Relaxed crystal structures

NbO(PO4) (Pnma), relaxed in r2SCAN:
{"group": "Pnma", "cell": {"a": 11.337, "b": 5.373, "c": 6.725}, "sites": [["Nb", "4c", 0.0624, 0.25, 0.1679], ["P", "4c", 0.3461, 0.25, 0.9726], ["O", "4a", 0, 0, 0], ["O", "4c", 0.2148, 0.25, 0.0286], ["O", "4c", 0.4179, 0.25, 0.1659], ["O", "8d", 0.1273, 0.5158, 0.3537]]}

NbO(PO4) (Pnma), relaxed in r2SCAN:
{"group": "Pnma", "cell": {"a": 7.552, "b": 6.466, "c": 7.506}, "sites": [["Nb", "4c", 0.1533, 0.25, 0.2591], ["P", "4c", 0.3775, 0.25, 0.8801], ["O", "4c", 0.3796, 0.25, 0.3241], ["O", "4c", 0.0462, 0.25, 0.5062], ["O", "4c", 0.2128, 0.25, 1.0022], ["O", "8d", 0.1263, 0.9419, 0.262]]}

NbO(PO4) (C2/m), relaxed in r2SCAN:
{"group": "C2/m", "cell": {"a": 8.26, "b": 6.401, "c": 8.106, "beta": 119.62}, "sites": [["Nb", "4i", 0.0365, 0, 0.1973], ["P", "4i", 0.3201, 0, 0.6826], ["O", "4i", 0.1692, 0, 0.0612], ["O", "4i", 0.254, 0, 0.4705], ["O", "4i", 0.1518, 0, 0.7131], ["O", "8j", 0.4419, 0.1925, 0.7769]]}

NbO(PO4) (P41212), relaxed in r2SCAN:
{"group": "P4_12_12", "cell": {"a": 9.006, "c": 4.992}, "sites": [["Nb", "4a", 0.1037, 0.1037, 0], ["P", "4a", 0.7133, 0.7133, 0], ["O", "4a", 0.4553, 0.4553, 0], ["O", "8b", 0.253, 0.184, 0.2641], ["O", "8b", 0.9498, 0.2361, 0.165]]}
